Relaxed surfaces of La4Sc4PBrSe10 (P1)

Miller indices refer to the conventional cell with roughly a = 10.2 Å, b = 10.1 Å, c = 10.2 Å, alpha = 90.0°, beta = 95.8°, gamma = 90.0°. A slab's termination, or an adsorbate's site, needn't be the most stable one. Unless it was free, the lattice is the bulk crystal's, which may come from another functional.

A (001) slab (4 Br, 16 La, 4 P, 16 Sc and 40 Se atoms), relaxed in r2SCAN with the first 48 atoms held:
80
Lattice="10.0455 0 0 -0.0122 10.1972 0 0 0 36.0852" pbc="T T F"
La 2.509 2.732 12.375
La 2.419 8.208 12.588
Se 5.729 4.231 12.919
Se 9.539 4.246 12.937
Se 4.433 0.484 12.991
P 0.62 0.556 13.002
La 7.639 6.815 13.284
La 7.672 1.948 13.611
Se 4.458 7.25 14.746
Se 7.573 9.413 14.829
Se 0.621 7.288 14.876
Se 2.568 4.025 15.058
Sc 0.127 9.905 15.302
Sc 0.022 4.705 15.543
Sc 5.123 4.711 15.469
Sc 5.023 9.761 15.452
Se 7.589 5.497 16.006
Se 5.604 2.115 16.126
Se 9.478 2.129 16.256
Se 2.542 10.16 16.388
La 2.658 7.296 17.284
La 2.622 2.666 17.677
Se 5.622 8.757 17.971
Br 9.44 8.851 18.021
Se 0.681 5.117 18.114
Se 4.54 5.075 18.098
La 7.388 1.124 18.281
La 7.551 6.502 18.865
Se 7.614 3.686 19.785
Br 0.643 1.587 19.859
Se 4.447 1.587 19.87
Se 2.479 8.489 20.056
Sc 5.098 4.086 20.617
Sc 4.986 9.188 20.553
Sc 0.045 4.316 20.66
Sc 9.991 9.056 20.824
Se 7.523 9.995 20.969
Se 5.643 6.639 21.282
P 9.463 6.634 21.284
Se 2.578 4.451 21.363
La 2.519 1.666 22.526
La 2.428 7.143 22.739
Se 5.738 3.166 23.07
Se 9.549 3.181 23.088
Se 4.43 9.616 23.142
P 0.618 9.688 23.153
La 7.648 5.75 23.435
La 7.682 0.882 23.762
Se 5.698 9.927 7.838
Br 9.422 10.042 7.774
La 7.313 2.043 8.561
La 7.543 8.023 9.084
Se 7.537 5.023 9.167
Br 0.419 2.701 9.582
Se 4.559 2.661 9.693
Se 2.44 9.552 9.884
Sc 4.831 0.064 10.348
Sc 5.12 5.037 10.573
Sc 9.99 5.239 10.607
Sc 0.07 10.166 10.628
Se 7.521 0.543 10.955
Se 2.533 5.499 10.964
Se 5.49 7.625 11.116
P 9.576 7.644 11.076
Se 0.528 6.28 24.95
Se 4.569 6.274 24.877
Se 2.586 3.198 25.046
Se 7.583 8.349 25.08
Sc 5.01 8.828 25.542
Sc 0.166 8.884 25.486
Sc 5.247 3.604 25.728
Sc 9.969 3.596 25.774
Se 7.607 4.479 26.115
Se 5.573 1.028 26.282
Se 9.635 1.04 26.346
Se 2.597 8.87 26.902
La 2.588 5.825 27.082
La 2.601 1.692 27.497
Se 0.744 3.912 28.225
Se 4.459 3.918 28.194

A (10-1) slab (4 Br, 16 La, 4 P, 16 Sc and 40 Se atoms), relaxed in r2SCAN with the first 32 atoms held:
80
Lattice="10.0455 0 0 0.0026 13.6539 0 0 0 29.8602" pbc="T T F"
La 7.544 9.907 12.148
La 7.663 3.205 12.277
Sc 9.984 6.742 12.737
Se 2.472 7.692 12.83
Se 2.559 0.739 12.854
Sc 4.979 6.855 13.017
Sc 0.015 13.578 13.035
Sc 5.116 13.629 13.089
Se 7.516 6.006 13.338
Se 7.582 12.704 13.314
La 2.5 3.599 13.686
La 2.651 10.551 13.797
Se 5.719 2.192 14.437
Se 9.529 2.168 14.436
Se 5.615 9.063 14.423
Br 9.433 8.963 14.459
Br 0.624 5.635 15.411
Se 4.428 5.627 15.403
Se 0.614 12.347 15.401
Se 4.451 12.468 15.459
La 7.629 0.193 16.114
La 7.368 7.118 16.122
Se 2.559 2.601 16.534
Se 2.535 9.302 16.524
Sc 5.078 3.4 16.762
Sc 0.026 3.214 16.904
Sc 5.016 10.265 16.854
Se 7.594 4.286 17.021
Se 7.566 10.96 17.012
Sc 0.12 10.279 17.062
La 2.412 13.432 17.615
La 2.603 6.536 17.672
Se 0.29 5.641 7.994
Br 0.351 12.55 7.959
Se 4.76 12.606 8.033
Se 4.81 5.758 8.107
Se 2.565 2.497 8.639
Se 2.542 9.428 8.644
La 7.414 13.605 8.96
Se 7.552 3.44 9.05
La 7.662 6.408 9.067
Se 7.585 10.685 9.167
Sc 4.845 3.552 9.334
Sc 4.889 10.352 9.324
Sc 0.252 3.475 9.411
Sc 0.196 10.159 9.456
La 2.382 6.689 9.902
La 2.644 13.528 9.976
Se 9.556 1.144 10.735
Se 5.601 8.079 10.701
P 9.492 8.082 10.665
Se 5.548 1.257 10.811
P 0.539 4.592 11.629
Se 4.522 11.448 11.634
Se 4.468 4.634 11.659
Se 0.689 11.402 11.652
Se 5.641 1.213 18.18
P 9.471 1.208 18.222
Se 9.468 7.962 18.185
Se 5.528 8.045 18.252
Se 0.595 4.627 19.126
Se 4.586 4.653 19.093
Se 4.457 11.523 19.119
P 0.566 11.47 19.187
La 7.535 3.224 19.839
La 7.652 10.196 19.979
Sc 9.879 13.628 20.336
Sc 5.202 0.124 20.481
Sc 9.86 6.896 20.513
Sc 5.268 6.971 20.591
Se 2.515 0.337 20.721
La 2.667 3.226 20.848
Se 2.553 6.991 20.776
La 2.469 9.962 20.858
Se 7.569 5.893 21.218
Se 7.538 12.883 21.222
Se 5.338 2.359 21.79
Se 9.794 9.09 21.827
Se 5.324 9.2 21.791
Br 9.79 2.324 21.923

A (01-1) slab (4 Br, 16 La, 4 P, 16 Sc and 40 Se atoms), relaxed in r2SCAN with the first 31 atoms held:
80
Lattice="10.1972 0 0 -1.0775 14.287 0 0 0 29.2555" pbc="T T F"
La 6.493 11.276 12.26
Sc 10.121 0.1 12.618
La 1.115 10.741 12.55
Sc 5.382 0.049 12.799
Se 2.109 7.955 12.801
Sc -0.443 7.074 12.869
Sc 4.705 7.152 12.923
La 8.205 3.206 13.032
Se 7.245 6.173 12.962
La 2.729 3.114 13.242
Br 1.574 14.185 13.786
Se 5.513 2.332 14.105
Se 0.479 4.903 14.173
Br 8.84 12.007 14.198
Se 5.488 9.271 14.298
Se 9.552 1.336 14.957
Se 5.104 12.975 15.043
Se 4.224 5.767 15.148
Se 9.404 8.426 15.119
Se 2.118 10.774 15.462
La 1.939 7.624 16.04
Se 7.698 4.433 16.341
La 6.806 7.372 16.25
Sc 0.051 3.454 16.39
Sc 5.146 3.574 16.419
Sc 4.693 10.685 16.384
Se 2.647 2.583 16.481
Sc -0.304 10.592 16.633
La 2.651 14.029 16.728
La 7.281 13.778 17.034
Se 7.275 10.634 17.282
Se 8.47 8.528 7.791
Se 9.568 1.181 7.998
Se 4.922 6.035 8.08
Se 3.428 13.318 8.068
Se 2.25 3.513 8.356
La 7.021 0.376 9.239
La 2.067 0.59 9.153
Sc 9.102 10.372 9.275
Sc 3.965 11.163 9.334
Se 6.607 11.669 9.254
Sc -0.204 3.371 9.406
Sc 4.636 3.859 9.398
Se 1.634 9.905 9.381
La 2.606 7.064 9.667
La 7.275 6.849 9.758
Se 7.309 3.555 9.894
Se -0.067 5.884 10.458
Se 5.037 8.696 10.7
Se -0.317 12.688 10.749
Se 4.364 1.52 10.802
P 0.556 2.227 11.522
Se 3.909 5.115 11.503
Se 8.747 9.248 11.591
Se 3.659 12.001 11.761
P 7.705 0.073 12.007
Se -0.029 13.038 17.529
Se 6.15 1.453 17.775
Se 0.92 5.506 17.837
Se 4.217 8.484 17.817
P 0.407 9.141 18.56
Se 4.107 12.239 18.577
Se 9.879 1.97 18.69
Se 4.758 4.847 18.891
P 7.667 7.087 19.434
La 2.236 3.377 19.469
La 7.596 3.906 19.454
Sc -0.003 6.952 19.705
Sc 5.226 7.331 19.933
Se 3.138 0.647 20.041
Sc -0.336 13.781 19.976
Sc 5.892 0.303 20.08
La 2.603 10.209 20.088
La 8.022 10.198 20.081
Se 7.258 13.255 20.092
Br 2.432 7.256 21.099
Br -0.075 4.661 21.285
Se 5.353 9.509 21.288
Se 0.237 11.638 21.297
Se 6.526 2.214 21.497

A (100) slab (4 Br, 16 La, 4 P, 16 Sc and 40 Se atoms), relaxed in r2SCAN with the first 48 atoms held:
80
Lattice="10.0455 0 0 -0.0096 10.2066 0 0 0 36.086" pbc="T T F"
La 7.641 7.067 12.334
La 7.554 1.483 12.604
Se 4.461 5.658 12.919
Se 0.624 5.533 12.97
Se 5.637 9.3 12.993
P 9.457 9.298 12.988
La 2.66 3.139 13.229
La 2.421 7.904 13.646
Se 2.481 0.506 14.705
Se 5.624 2.608 14.754
Br 9.443 2.568 14.853
Se 7.576 5.801 15.079
Sc 9.984 10.008 15.349
Sc 4.989 0.085 15.452
Sc 5.025 5.218 15.489
Sc 0.129 5.382 15.617
Se 2.544 4.329 15.984
Se 4.423 7.761 16.148
P 0.611 7.758 16.221
Se 7.516 9.962 16.298
La 7.378 2.567 17.336
La 7.663 7.298 17.668
Br 0.633 1.046 17.962
Se 4.438 1.035 17.962
Se 9.469 4.686 18.124
Se 5.595 4.814 18.097
La 2.5 8.608 18.319
La 2.613 3.329 18.807
Se 2.559 6.075 19.886
Se 5.719 8.225 19.867
Se 9.529 8.208 19.884
Se 7.604 1.339 20.042
Sc 5.088 0.553 20.526
Sc 0.012 5.664 20.613
Sc 5.113 5.738 20.611
Sc 0.035 0.534 20.76
Se 2.559 10.056 20.967
Se 4.531 3.162 21.247
Se 0.671 3.15 21.29
Se 7.58 5.286 21.448
La 7.629 8.131 22.475
La 7.542 2.547 22.746
Se 5.634 0.158 23.135
P 9.454 0.156 23.13
Se 0.612 6.597 23.111
Se 4.449 6.722 23.06
La 2.648 4.204 23.371
La 2.409 8.968 23.788
Se 4.335 10.006 7.825
Br 0.619 10.06 7.778
La 2.623 7.707 8.649
La 2.601 1.722 9.058
Se 2.599 4.731 9.212
Se 5.543 7.137 9.672
Se 9.738 7.14 9.682
Se 7.631 0.305 9.887
Sc 5.251 9.689 10.313
Sc 0.124 4.752 10.573
Sc 5.052 4.782 10.563
Sc 9.954 9.652 10.571
Se 7.612 4.267 11.024
Se 2.577 9.354 10.972
Se 0.546 2.174 11.141
Se 4.669 2.185 11.083
Se 5.546 3.588 24.878
Br 9.56 3.564 24.899
Se 2.499 1.549 25.007
Se 7.554 6.591 25.067
Sc 9.946 0.86 25.519
Sc 5.059 1.04 25.517
Sc 4.883 6.32 25.745
Sc 0.216 6.384 25.805
Se 2.546 5.331 26.089
P 0.4 8.815 26.213
Se 4.54 8.867 26.302
Se 7.515 1.061 26.852
La 7.476 4.132 27.142
La 7.639 8.244 27.44
Se 9.421 5.927 28.228
Se 5.669 6.026 28.221

A (011) slab (4 Br, 16 La, 4 P, 16 Sc and 40 Se atoms), relaxed in r2SCAN with the first 31 atoms held:
80
Lattice="10.1972 0 0 -1.0535 14.2753 0 0 0 29.3851" pbc="T T F"
La 2.741 6.643 12.493
La 8.217 6.854 12.583
Sc 0.063 3.499 12.866
Se 7.299 9.745 12.912
Sc -0.28 10.393 12.862
La 2.192 0.202 12.969
Sc 5.158 3.47 12.986
Sc 4.717 10.643 12.953
Se 2.142 11.566 13.033
La 7.57 0.498 13.501
Se 7.71 3.558 13.844
Se 4.755 1.11 14.19
Se 0.491 5.73 14.291
Br 8.864 12.842 14.253
Se 4.034 8.508 14.422
Se 0.866 2.01 14.963
Se 4.236 4.764 15.165
Se 5.128 12.008 15.23
Se -0.029 9.467 15.343
Se 7.257 6.955 15.549
La 7.305 10.025 16.053
La 2.675 10.334 16.3
Sc -0.431 7.058 16.449
Br 1.598 13.277 16.426
Sc 4.717 7.004 16.528
Sc 10.121 0.172 16.615
P 7.7 0.872 16.561
Sc 4.328 14.266 16.567
La 6.818 3.679 16.782
La 1.951 3.892 17.032
Se 2.121 7.134 17.329
Se 0.767 9.21 7.848
Se 0.863 2.348 8.122
Se 5.811 4.455 8.069
Se 8.149 0.082 8.343
Se 4.506 11.638 8.259
La 8.224 2.984 9.116
La 3.499 2.983 9.283
Br 2.67 6.042 9.262
Sc 0.391 0.102 9.351
Sc -0.043 7.454 9.415
Sc 5.453 6.69 9.456
Sc 4.791 13.811 9.527
P 7.638 7.757 9.58
La 6.875 10.507 9.807
La 2.022 10.774 9.824
Se 2.054 14.201 9.901
Se -0.734 11.963 10.599
Se 9.713 4.969 10.747
Se 4.29 9.009 10.814
Se 6.029 1.963 10.867
Se 9.785 1.246 11.561
P 0.57 8.429 11.648
Se 5.688 12.656 11.615
Se 5.539 5.75 11.834
Se 2.647 3.361 12.075
Se 4.225 2.048 17.849
Se 9.378 4.847 17.768
Se 8.402 12.167 17.794
Se 5.13 9.243 17.943
P 0.465 1.503 18.707
Se 5.353 5.539 18.7
Se 8.941 8.513 18.677
Se 4.435 12.924 18.944
Se 1.669 10.603 19.468
La 7.129 14.24 19.604
La 1.598 14.038 19.714
Sc 9.816 3.564 19.931
Sc 9.158 10.96 19.897
Sc 4.598 3.201 20.133
Se 2.111 4.513 20.147
La 1.381 7.447 20.102
Sc 4.319 10.497 20.087
Se 7.321 2.785 20.16
La 6.611 7.65 20.307
Se 6.786 10.522 21.06
Se -0.778 13.098 21.259
Se 3.883 8.26 21.402
Br 9.107 6.052 21.516
Se 3.917 1.387 21.657
